Relaxed structures from a DFT study of interstitial C at the coincidence interface of Si-terminated NiSi2(111) with Ti-terminated TiN(111)

They can include metastable forms and reference structures, such as a clean host or a free molecule. Learned potentials proposed many of the starting structures, and made any amorphous part.

A periodic cell (CN36Ni35Si70Ti48), relaxed in r2SCAN with the first 45 atoms held:
190
Lattice="9.52 3.2978 0 -7.616 6.5957 0 0 0 25.4853" pbc="T T T"
N 3.16 1.16 19.832
N 0.298 1.735 19.925
N 5.089 3.35 19.925
N -3.524 4.99 19.925
N -2.553 2.259 19.969
N 7.909 2.808 19.999
N 2.236 3.923 19.963
N -0.642 4.45 19.999
N -6.387 5.575 19.963
N 4.115 6.116 19.999
N 1.256 6.656 20.042
N -1.602 7.174 19.963
Ti 4.713 1.685 20.968
Ti 1.928 2.243 20.968
Ti -4.779 6.147 20.968
Ti -0.06 0.109 21.111
Ti 3.859 4.474 21.111
Ti -1.936 5.493 21.111
Ti -0.968 2.774 21.222
Ti -3.791 3.374 21.222
Ti 6.621 3.927 21.222
Ti 0.981 4.978 21.207
Ti 2.846 7.258 21.207
Ti -0.061 7.733 21.207
Si 1.123 2.339 23.24
Si 5.199 2.334 23.24
Si -4.46 5.403 23.24
Si 2.999 5.609 23.225
Si -0.523 5.67 23.225
Si 1.291 8.69 23.225
Si -2.553 2.259 23.274
Ni 3.16 1.16 23.7
Ni -0.689 1.115 23.899
Ni -2.493 4.446 23.899
Ni 5.044 4.515 23.899
Ni 1.221 4.475 24.158
Ni 3.162 7.718 24.158
Ni -0.617 7.777 24.158
Si -0.659 3.339 24.746
Si 3.171 3.349 24.654
Si 6.956 3.378 24.746
Si -6.358 6.672 24.654
Si -2.567 6.651 24.654
Si 5.086 6.657 24.746
Si 1.256 6.656 24.872
Si 3.178 1.175 0.645
Si -0.634 1.17 0.752
Si -2.525 4.473 0.752
Si 5.079 4.48 0.752
Si 1.28 4.481 0.902
Si -0.62 7.771 0.903
Si 3.177 7.771 0.901
Ni -6.333 6.719 1.546
Ni -2.568 6.657 1.543
Ni -0.646 3.354 1.591
Ni 3.219 3.352 1.551
Ni 6.982 3.412 1.594
Ni 5.12 6.665 1.593
Ni 1.284 6.675 1.698
Si 1.296 2.296 2.345
Si 5.098 2.259 2.343
Si -4.448 5.581 2.338
Si -2.521 2.283 2.397
Si -0.643 5.568 2.352
Si 3.209 5.563 2.362
Si 1.287 8.901 2.355
Si -0.604 3.389 3.916
Si 3.234 3.378 3.894
Si 7.011 3.41 3.919
Si -6.315 6.721 3.888
Si -2.532 6.676 3.883
Si 5.125 6.687 3.919
Si 1.308 6.692 3.967
Ni -2.491 2.306 4.734
Ni 1.322 2.329 4.677
Ni 5.137 2.264 4.672
Ni -4.444 5.59 4.662
Ni -0.613 5.596 4.667
Ni 3.224 5.584 4.685
Ni 1.305 8.907 4.669
Si -2.518 4.529 5.446
Si 5.12 4.469 5.437
Si -0.564 1.202 5.45
Si 3.215 1.196 5.461
Si 1.305 4.518 5.474
Si -0.579 7.787 5.481
Si 3.198 7.794 5.478
Si -2.468 2.32 7.035
Si 1.359 2.324 7.031
Si 5.137 2.281 7.025
Si -4.408 5.636 7.014
Si -0.587 5.637 7.013
Si 3.223 5.597 7.03
Si 1.342 8.903 7.011
Ni -0.528 1.186 7.739
Ni 3.242 1.216 7.746
Ni 5.125 4.488 7.717
Ni -2.481 4.574 7.734
Ni 1.319 4.55 7.793
Ni -0.55 7.797 7.812
Ni 3.206 7.813 7.802
Si 5.155 6.717 8.441
Si -0.581 3.403 8.464
Si 7.046 3.419 8.477
Si 3.223 3.365 8.641
Si -6.187 6.744 8.717
Si 1.338 6.718 8.662
Si -2.525 6.786 8.723
Si -0.528 1.175 10.047
Si 5.157 4.526 10.028
Si -2.435 4.587 10.053
Si 1.322 4.543 10.163
Si -0.533 7.81 10.171
Si 3.265 7.852 10.156
Ni -0.637 3.384 10.693
Ni 7.082 3.457 10.712
Ni 5.226 6.704 10.658
Ni 3.246 3.574 10.931
Ni 1.378 6.727 11.033
Ni -6.269 6.686 11.1
Ni -2.332 6.743 11.098
Si -2.49 2.303 11.634
Si 3.405 5.76 11.638
Si 3.278 1.209 11.736
Si 5.282 2.605 11.694
Si -4.139 5.347 11.689
Si -0.505 5.481 11.676
Si 1.269 8.938 11.665
Si 0.943 2.321 11.756
C 2.112 3.718 12.52
Ti -0.976 2.842 13.742
Ti 6.654 3.872 13.704
Ti 5.619 6.647 13.662
Ti -0.01 7.701 13.708
Ti 0.014 0.088 13.848
Ti 3.735 4.369 13.758
Ti 0.984 4.996 13.777
Ti -1.939 5.566 13.807
Ti 2.78 7.219 13.756
Ti 4.759 1.649 13.901
Ti -4.813 6.152 13.886
Ti 1.932 2.274 13.969
N -1.291 1.177 14.912
N -2.27 3.901 14.901
N -5.125 4.439 14.935
N 5.389 4.991 14.891
N 6.362 2.25 14.958
N 3.517 2.795 15.048
N 0.603 3.377 15.003
N 2.536 5.563 14.962
N -0.352 6.104 14.972
N -3.211 6.616 15.02
N 1.538 8.302 14.964
N 1.545 0.605 15.054
Ti -2.556 2.261 16.136
Ti 3.159 1.138 16.241
Ti 0.271 1.709 16.217
Ti 7.907 2.808 16.166
Ti 5.083 3.372 16.186
Ti 2.208 3.924 16.229
Ti -0.66 4.458 16.184
Ti -3.513 4.971 16.173
Ti -6.38 5.534 16.205
Ti 4.118 6.1 16.15
Ti 1.239 6.658 16.197
Ti -1.6 7.198 16.197
N -0.044 0.047 17.464
N 4.766 1.717 17.456
N 1.872 2.272 17.465
N -0.987 2.812 17.462
N -3.824 3.343 17.454
N 6.654 3.918 17.456
N 3.806 4.481 17.458
N 0.934 5.018 17.473
N -1.913 5.537 17.458
N -4.784 6.074 17.456
N 2.83 7.191 17.464
N -0.011 7.747 17.467
Ti 1.552 0.604 18.693
Ti -1.29 1.158 18.743
Ti 6.361 2.257 18.734
Ti 3.483 2.825 18.69
Ti 0.602 3.384 18.74
Ti -2.235 3.903 18.74
Ti -5.108 4.43 18.732
Ti 5.377 5.01 18.739
Ti -3.175 6.64 18.688
Ti 2.52 5.566 18.77
Ti -0.322 6.105 18.771
Ti 1.566 8.296 18.768

A periodic cell (CN36Ni35Si70Ti48), relaxed in r2SCAN with the first 45 atoms held:
190
Lattice="9.52 3.2978 0 -7.616 6.5957 0 0 0 25.4853" pbc="T T T"
N 3.16 1.16 19.832
N 0.298 1.735 19.925
N 5.089 3.35 19.925
N -3.524 4.99 19.925
N -2.553 2.259 19.969
N 7.909 2.808 19.999
N 2.236 3.923 19.963
N -0.642 4.45 19.999
N -6.387 5.575 19.963
N 4.115 6.116 19.999
N 1.256 6.656 20.042
N -1.602 7.174 19.963
Ti 4.713 1.685 20.968
Ti 1.928 2.243 20.968
Ti -4.779 6.147 20.968
Ti -0.06 0.109 21.111
Ti 3.859 4.474 21.111
Ti -1.936 5.493 21.111
Ti -0.968 2.774 21.222
Ti -3.791 3.374 21.222
Ti 6.621 3.927 21.222
Ti 0.981 4.978 21.207
Ti 2.846 7.258 21.207
Ti -0.061 7.733 21.207
Si 1.123 2.339 23.24
Si 5.199 2.334 23.24
Si -4.46 5.403 23.24
Si 2.999 5.609 23.225
Si -0.523 5.67 23.225
Si 1.291 8.69 23.225
Si -2.553 2.259 23.274
Ni 3.16 1.16 23.7
Ni -0.689 1.115 23.899
Ni -2.493 4.446 23.899
Ni 5.044 4.515 23.899
Ni 1.221 4.475 24.158
Ni 3.162 7.718 24.158
Ni -0.617 7.777 24.158
Si -0.659 3.339 24.746
Si 3.171 3.349 24.654
Si 6.956 3.378 24.746
Si -6.358 6.672 24.654
Si -2.567 6.651 24.654
Si 5.086 6.657 24.746
Si 1.256 6.656 24.872
Si 3.136 1.189 0.643
Si -0.678 1.184 0.751
Si -2.572 4.49 0.752
Si 5.033 4.496 0.75
Si 1.224 4.499 0.905
Si -0.672 7.789 0.901
Si 3.121 7.79 0.902
Ni 3.164 3.369 1.543
Ni -6.386 6.737 1.549
Ni -0.706 3.369 1.593
Ni 6.929 3.432 1.592
Ni -2.622 6.678 1.551
Ni 5.059 6.687 1.586
Ni 1.221 6.696 1.703
Si 1.235 2.318 2.341
Si 5.037 2.287 2.345
Si -4.509 5.601 2.343
Si -2.595 2.307 2.397
Si -0.708 5.588 2.359
Si 3.145 5.581 2.353
Si 1.223 8.924 2.359
Si -0.723 3.419 3.917
Si 3.129 3.414 3.883
Si 6.907 3.452 3.918
Si -2.635 6.719 3.893
Si 5.006 6.728 3.909
Si -6.415 6.76 3.891
Si 1.189 6.731 3.972
Ni -2.636 2.35 4.734
Ni 5.03 2.321 4.678
Ni 1.21 2.374 4.671
Ni -4.55 5.629 4.672
Ni -0.732 5.622 4.678
Ni 3.102 5.617 4.67
Ni 1.197 8.952 4.678
Si 3.099 1.244 5.446
Si -0.698 1.264 5.42
Si 4.981 4.521 5.468
Si -2.645 4.564 5.472
Si 1.185 4.559 5.483
Si -0.702 7.826 5.474
Si 3.081 7.823 5.465
Si -2.67 2.387 7.038
Si 1.194 2.389 7.017
Si 4.972 2.352 7.027
Si 3.048 5.641 7.014
Si -4.569 5.686 7.021
Si -0.754 5.677 7.018
Si 1.178 8.975 7.01
Ni -0.731 1.294 7.694
Ni 3.074 1.277 7.723
Ni -2.659 4.619 7.78
Ni 1.157 4.596 7.819
Ni 4.918 4.56 7.778
Ni -0.716 7.847 7.8
Ni 3.038 7.845 7.778
Si 6.87 3.486 8.442
Si -0.751 3.475 8.498
Si 4.966 6.777 8.519
Si -6.427 6.815 8.565
Si 1.144 6.767 8.649
Si 3.029 3.384 8.707
Si -2.695 6.853 8.697
Si -0.767 1.322 10.004
Si 4.893 4.603 10.095
Si -2.638 4.671 10.086
Si 2.958 7.896 10.088
Si 1.139 4.605 10.175
Si -0.751 7.906 10.165
Ni 6.862 3.563 10.662
Ni -0.816 3.53 10.752
Ni -6.575 6.785 10.839
Ni 4.97 6.784 10.798
Ni 1.154 6.818 11.034
Ni 2.97 3.536 11.051
Ni -2.595 6.86 11.103
Si -4.595 5.724 11.177
Si -2.605 2.338 11.645
Si 0.792 2.338 11.715
Si 5.103 2.705 11.695
Si -0.71 5.671 11.67
Si 3.08 5.711 11.665
Si 1.023 9.08 11.668
Si 3.03 1.375 11.781
C -4.822 4.498 12.513
Ti -0.94 2.844 13.733
Ti 6.676 3.85 13.672
Ti 0.987 5.038 13.709
Ti 0.04 7.702 13.737
Ti 0.032 0.084 13.824
Ti 3.81 4.42 13.81
Ti -4.778 6.069 13.801
Ti 5.675 6.606 13.782
Ti 2.892 7.206 13.784
Ti 4.736 1.645 13.876
Ti 1.923 2.285 13.907
Ti -1.909 5.556 13.855
N -1.274 1.165 14.9
N 6.368 2.23 14.929
N -2.238 3.894 14.938
N 1.576 8.303 14.947
N 1.587 0.618 15
N 3.519 2.795 15.012
N 0.623 3.392 14.967
N 5.395 4.952 14.95
N 2.547 5.551 14.975
N -0.305 6.082 14.968
N -3.191 6.609 15.013
N -5.094 4.436 15.08
Ti 3.166 1.136 16.201
Ti 0.292 1.716 16.187
Ti -2.541 2.243 16.154
Ti 7.916 2.801 16.158
Ti 5.094 3.342 16.185
Ti 2.217 3.908 16.199
Ti -0.628 4.439 16.181
Ti -3.485 4.984 16.212
Ti -6.384 5.565 16.212
Ti 4.118 6.077 16.207
Ti 1.268 6.655 16.19
Ti -1.572 7.198 16.191
N 1.883 2.266 17.447
N -0.036 0.053 17.457
N 4.772 1.702 17.45
N -0.971 2.804 17.462
N -3.81 3.337 17.47
N 6.663 3.905 17.459
N 3.809 4.465 17.463
N 0.951 5.013 17.469
N -1.892 5.536 17.462
N -4.775 6.083 17.456
N 2.836 7.198 17.47
N 0.001 7.746 17.464
Ti 1.56 0.606 18.688
Ti -1.278 1.151 18.737
Ti 6.367 2.253 18.735
Ti 3.485 2.823 18.686
Ti 0.607 3.381 18.736
Ti -5.102 4.429 18.738
Ti 5.385 5.005 18.747
Ti -3.169 6.644 18.69
Ti -2.227 3.9 18.75
Ti 2.519 5.563 18.775
Ti -0.321 6.105 18.766
Ti 1.569 8.294 18.771

A periodic cell (CN36Ni35Si70Ti48), relaxed in r2SCAN with the first 45 atoms held:
190
Lattice="9.52 3.2978 0 -7.616 6.5957 0 0 0 25.4853" pbc="T T T"
N 3.16 1.16 19.832
N 0.298 1.735 19.925
N 5.089 3.35 19.925
N -3.524 4.99 19.925
N -2.553 2.259 19.969
N 7.909 2.808 19.999
N 2.236 3.923 19.963
N -0.642 4.45 19.999
N -6.387 5.575 19.963
N 4.115 6.116 19.999
N 1.256 6.656 20.042
N -1.602 7.174 19.963
Ti 4.713 1.685 20.968
Ti 1.928 2.243 20.968
Ti -4.779 6.147 20.968
Ti -0.06 0.109 21.111
Ti 3.859 4.474 21.111
Ti -1.936 5.493 21.111
Ti -0.968 2.774 21.222
Ti -3.791 3.374 21.222
Ti 6.621 3.927 21.222
Ti 0.981 4.978 21.207
Ti 2.846 7.258 21.207
Ti -0.061 7.733 21.207
Si 1.123 2.339 23.24
Si 5.199 2.334 23.24
Si -4.46 5.403 23.24
Si 2.999 5.609 23.225
Si -0.523 5.67 23.225
Si 1.291 8.69 23.225
Si -2.553 2.259 23.274
Ni 3.16 1.16 23.7
Ni -0.689 1.115 23.899
Ni -2.493 4.446 23.899
Ni 5.044 4.515 23.899
Ni 1.221 4.475 24.158
Ni 3.162 7.718 24.158
Ni -0.617 7.777 24.158
Si -0.659 3.339 24.746
Si 3.171 3.349 24.654
Si 6.956 3.378 24.746
Si -6.358 6.672 24.654
Si -2.567 6.651 24.654
Si 5.086 6.657 24.746
Si 1.256 6.656 24.872
Si 3.147 1.145 0.649
Si -0.662 1.143 0.756
Si -2.553 4.443 0.753
Si 5.049 4.45 0.755
Si 1.246 4.45 0.906
Si -0.655 7.739 0.904
Si 3.143 7.737 0.906
Ni -2.603 6.62 1.547
Ni -0.682 3.323 1.601
Ni 3.182 3.313 1.557
Ni 6.949 3.377 1.597
Ni 5.087 6.63 1.595
Ni -6.372 6.68 1.556
Ni 1.241 6.641 1.704
Si 5.062 2.217 2.35
Si -4.489 5.541 2.349
Si -2.562 2.241 2.409
Si 1.252 2.252 2.357
Si -0.685 5.532 2.372
Si 3.167 5.522 2.359
Si 1.242 8.86 2.374
Si -0.675 3.323 3.933
Si 3.163 3.303 3.902
Si 6.946 3.338 3.926
Si -6.39 6.648 3.902
Si -2.601 6.605 3.892
Si 5.059 6.619 3.923
Si 1.231 6.623 3.978
Ni 1.241 2.249 4.694
Ni 5.07 2.185 4.679
Ni -4.519 5.514 4.676
Ni -0.689 5.529 4.699
Ni 3.151 5.511 4.674
Ni 1.225 8.828 4.704
Ni -2.566 2.229 4.751
Si 5.036 4.386 5.435
Si -0.649 1.119 5.484
Si 3.139 1.118 5.471
Si -2.598 4.449 5.469
Si 1.231 4.438 5.477
Si -0.662 7.71 5.536
Si 3.118 7.709 5.488
Si 1.242 2.201 7.045
Si 5.037 2.162 7.037
Si -4.513 5.53 7.028
Si 3.115 5.494 7.013
Si -0.692 5.542 7.053
Si 6.945 5.513 7.052
Si 1.225 8.79 7.06
Ni 5 4.372 7.705
Ni -0.657 1.067 7.794
Ni 3.132 1.102 7.755
Ni 1.229 4.429 7.79
Ni -2.589 4.471 7.763
Ni 3.1 7.691 7.814
Ni -0.67 7.683 7.913
Si 5.046 6.615 8.444
Si -0.687 3.295 8.459
Si 6.909 3.301 8.551
Si 3.086 3.224 8.68
Si -6.302 6.615 8.718
Si 1.233 6.585 8.68
Si -2.657 6.685 8.797
Si 4.986 4.433 9.945
Si -0.668 1.021 10.108
Si 1.175 4.396 10.137
Si -2.57 4.459 10.079
Si 3.118 7.676 10.165
Si -0.668 7.643 10.345
Ni -0.755 3.233 10.675
Ni 5.08 6.555 10.673
Ni 6.92 3.327 10.82
Ni 2.987 3.376 11.012
Ni -6.369 6.493 11.075
Ni 1.228 6.558 11.057
Ni -2.505 6.566 11.197
Si 3.124 1.144 11.687
Si 0.891 2.154 11.686
Si -4.346 5.217 11.665
Si -0.64 5.26 11.703
Si 6.931 5.532 11.659
Si 3.238 5.586 11.689
Si 1.207 8.794 11.661
Si 4.972 3.214 11.96
C -1.505 8.287 12.043
Ti -0.929 2.85 13.682
Ti -3.884 3.364 13.701
Ti 2.794 7.221 13.75
Ti -0.054 7.73 13.698
Ti 0.005 0.083 13.808
Ti 4.784 1.656 13.826
Ti 6.679 3.891 13.753
Ti 0.978 5.051 13.762
Ti -1.949 5.548 13.841
Ti 1.959 2.277 13.876
Ti 3.804 4.43 13.871
Ti -4.785 6.148 13.861
N -1.269 1.191 14.915
N 0.627 3.391 14.941
N -2.251 3.892 14.905
N 5.4 5.006 14.939
N 1.567 0.644 14.997
N 6.358 2.256 14.987
N 3.526 2.799 15.03
N -5.121 4.453 14.954
N 2.524 5.597 14.988
N -0.323 6.095 14.953
N -3.195 6.642 15.005
N 1.555 8.321 14.953
Ti 3.166 1.153 16.209
Ti 0.291 1.731 16.175
Ti -2.545 2.272 16.151
Ti 7.93 2.813 16.175
Ti 5.084 3.369 16.208
Ti 2.206 3.93 16.197
Ti -0.644 4.451 16.167
Ti -3.51 4.986 16.18
Ti -6.369 5.565 16.19
Ti 4.114 6.122 16.183
Ti 1.25 6.669 16.195
Ti -1.584 7.194 16.193
N 1.881 2.279 17.445
N -4.778 6.089 17.449
N -0.034 0.064 17.453
N 4.769 1.712 17.452
N -0.971 2.814 17.458
N -3.816 3.351 17.459
N 6.662 3.92 17.46
N 3.804 4.484 17.46
N 0.94 5.02 17.463
N -1.903 5.538 17.453
N 2.831 7.212 17.464
N -0.008 7.753 17.467
Ti 1.555 0.607 18.684
Ti -1.285 1.159 18.739
Ti 6.365 2.259 18.734
Ti 3.482 2.827 18.688
Ti 0.606 3.385 18.735
Ti -2.231 3.909 18.74
Ti -5.103 4.435 18.731
Ti 5.382 5.013 18.747
Ti -3.173 6.645 18.684
Ti 2.521 5.567 18.767
Ti -0.319 6.107 18.769
Ti 1.568 8.298 18.769

A periodic cell (CN36Ni35Si70Ti48), relaxed in r2SCAN with the first 45 atoms held:
190
Lattice="9.52 3.2978 0 -7.616 6.5957 0 0 0 25.4853" pbc="T T T"
N 3.16 1.16 19.832
N 0.298 1.735 19.925
N 5.089 3.35 19.925
N -3.524 4.99 19.925
N -2.553 2.259 19.969
N 7.909 2.808 19.999
N 2.236 3.923 19.963
N -0.642 4.45 19.999
N -6.387 5.575 19.963
N 4.115 6.116 19.999
N 1.256 6.656 20.042
N -1.602 7.174 19.963
Ti 4.713 1.685 20.968
Ti 1.928 2.243 20.968
Ti -4.779 6.147 20.968
Ti -0.06 0.109 21.111
Ti 3.859 4.474 21.111
Ti -1.936 5.493 21.111
Ti -0.968 2.774 21.222
Ti -3.791 3.374 21.222
Ti 6.621 3.927 21.222
Ti 0.981 4.978 21.207
Ti 2.846 7.258 21.207
Ti -0.061 7.733 21.207
Si 1.123 2.339 23.24
Si 5.199 2.334 23.24
Si -4.46 5.403 23.24
Si 2.999 5.609 23.225
Si -0.523 5.67 23.225
Si 1.291 8.69 23.225
Si -2.553 2.259 23.274
Ni 3.16 1.16 23.7
Ni -0.689 1.115 23.899
Ni -2.493 4.446 23.899
Ni 5.044 4.515 23.899
Ni 1.221 4.475 24.158
Ni 3.162 7.718 24.158
Ni -0.617 7.777 24.158
Si -0.659 3.339 24.746
Si 3.171 3.349 24.654
Si 6.956 3.378 24.746
Si -6.358 6.672 24.654
Si -2.567 6.651 24.654
Si 5.086 6.657 24.746
Si 1.256 6.656 24.872
Si 3.179 1.184 0.645
Si -0.632 1.176 0.752
Si -2.523 4.482 0.75
Si 5.082 4.488 0.752
Si 1.282 4.491 0.903
Si -0.619 7.78 0.903
Si 3.179 7.779 0.9
Ni -6.33 6.726 1.547
Ni -2.57 6.667 1.542
Ni -0.643 3.364 1.588
Ni 3.222 3.364 1.553
Ni 6.984 3.421 1.599
Ni 5.124 6.676 1.587
Ni 1.285 6.687 1.697
Si 1.298 2.304 2.341
Si 5.099 2.27 2.346
Si -4.446 5.59 2.344
Si -0.644 5.581 2.347
Si -2.519 2.296 2.396
Si 3.213 5.578 2.358
Si 1.29 8.911 2.359
Si -0.602 3.407 3.911
Si 3.237 3.398 3.894
Si 7.014 3.43 3.924
Si -6.313 6.734 3.889
Si -2.535 6.695 3.882
Si 5.13 6.706 3.913
Si 1.307 6.715 3.966
Ni -2.487 2.33 4.732
Ni 1.325 2.343 4.669
Ni 5.137 2.283 4.678
Ni -4.441 5.604 4.671
Ni -0.619 5.617 4.658
Ni 3.229 5.612 4.679
Ni 1.308 8.925 4.677
Si 1.306 4.538 5.442
Si 5.124 4.495 5.428
Si -0.563 1.225 5.454
Si 3.213 1.211 5.462
Si -2.514 4.549 5.46
Si -0.578 7.809 5.485
Si 3.2 7.819 5.495
Si 1.358 2.342 7.018
Si 5.138 2.311 7.028
Si -2.461 2.356 7.036
Si 3.24 5.641 7.017
Si -4.406 5.66 7.028
Si -0.588 5.67 6.999
Si 1.347 8.948 7.025
Ni -0.531 1.229 7.744
Ni 3.235 1.238 7.748
Ni 5.136 4.526 7.702
Ni 1.332 4.585 7.738
Ni -2.467 4.609 7.758
Ni -0.552 7.829 7.819
Ni 3.209 7.855 7.836
Si -0.559 3.436 8.462
Si 7.06 3.465 8.488
Si 5.162 6.748 8.452
Si 3.24 3.395 8.593
Si 1.336 6.774 8.646
Si -2.535 6.826 8.737
Si -6.204 6.797 8.776
Si 1.359 4.631 10.006
Si 5.17 4.569 10.01
Si -0.503 1.258 10.117
Si -2.443 4.659 10.077
Si -0.557 7.84 10.179
Si 3.25 7.867 10.201
Ni -0.625 3.484 10.676
Ni 7.09 3.497 10.723
Ni 5.23 6.742 10.672
Ni 3.258 3.582 10.866
Ni 1.363 6.712 11.032
Ni -2.374 6.824 11.13
Ni -6.341 6.665 11.201
Si -2.483 2.343 11.607
Si 3.208 1.341 11.709
Si 5.259 2.678 11.695
Si -4.158 5.407 11.689
Si -0.526 5.555 11.685
Si 3.426 5.74 11.661
Si 1.199 8.897 11.658
Si 1.24 3.17 11.863
C 0.656 1.497 12.466
Ti -0.898 2.82 13.68
Ti -3.88 3.374 13.663
Ti 6.66 3.868 13.703
Ti -0.006 7.709 13.734
Ti 0.015 0.111 13.832
Ti 3.773 4.399 13.784
Ti 0.939 5.019 13.804
Ti -1.959 5.564 13.817
Ti 2.772 7.215 13.754
Ti 4.733 1.658 13.877
Ti -4.825 6.153 13.892
Ti 1.881 2.225 13.986
N -1.295 1.174 14.922
N 6.356 2.245 14.949
N -2.261 3.887 14.88
N -5.129 4.442 14.932
N 5.381 4.997 14.871
N 3.511 2.795 15.019
N 0.604 3.372 15.03
N 2.532 5.564 14.954
N -0.354 6.089 14.975
N -3.215 6.624 15.015
N 1.539 8.275 14.986
N 1.543 0.603 15.101
Ti -2.57 2.263 16.126
Ti 4.114 6.099 16.147
Ti 3.176 1.154 16.244
Ti 0.264 1.712 16.235
Ti 7.902 2.793 16.171
Ti 5.086 3.367 16.175
Ti 2.213 3.928 16.217
Ti -0.673 4.447 16.183
Ti -3.518 4.973 16.176
Ti 1.241 6.633 16.207
Ti -1.6 7.196 16.194
Ti 3.138 8.824 16.211
N -0.047 0.045 17.469
N 4.77 1.716 17.455
N 1.873 2.272 17.466
N -0.994 2.809 17.465
N -3.824 3.343 17.451
N 6.655 3.917 17.451
N 3.804 4.477 17.453
N 0.932 5.01 17.475
N -1.914 5.535 17.457
N -4.785 6.075 17.455
N 2.83 7.189 17.466
N -0.012 7.742 17.468
Ti 1.554 0.601 18.695
Ti -1.293 1.156 18.746
Ti 6.359 2.258 18.732
Ti 3.482 2.825 18.69
Ti 0.604 3.384 18.74
Ti -2.236 3.902 18.741
Ti -5.105 4.426 18.734
Ti 5.377 5.009 18.734
Ti -3.174 6.639 18.689
Ti 2.521 5.566 18.771
Ti -0.322 6.106 18.772
Ti 1.564 8.296 18.771
